Relaxed structures: Fm-3m Ca(100) on Pnma Ba3GeO(010)

4 cells of Ca(100) on 1 of Ba3GeO(010), with [01-1] along [001]; the film is strained by −3.4% and −4.4% in the plane and +5.9% along its normal. The learned potential PET-MAD placed the film on the substrate, for up to three pairs of terminations. DFT then relaxed up to 6 Å on each side of the interface, with the rest of the substrate held and the rest of the film rigid, and the same atoms of each slab alone.

The strained slab of Fm-3m Ca(100) alone (Ca20), relaxed in r2SCAN+rVV10:
20
Lattice="7.5074 0 0 0 7.5859 0 0 0 25.6" pbc="T T F"
Ca 3.635 3.703 7.186
Ca 7.389 3.703 7.186
Ca 3.635 7.496 7.186
Ca 7.389 7.496 7.186
Ca 1.759 1.808 9.957
Ca 5.512 1.808 9.957
Ca 1.759 5.601 9.957
Ca 5.512 5.601 9.957
Ca 3.637 3.705 12.796
Ca 7.39 3.705 12.796
Ca 3.637 7.498 12.796
Ca 7.39 7.498 12.796
Ca 1.756 1.807 15.696
Ca 5.51 1.807 15.696
Ca 1.756 5.6 15.696
Ca 5.51 5.6 15.696
Ca 3.632 3.7 18.514
Ca 7.386 3.7 18.514
Ca 3.632 7.493 18.514
Ca 7.386 7.493 18.514
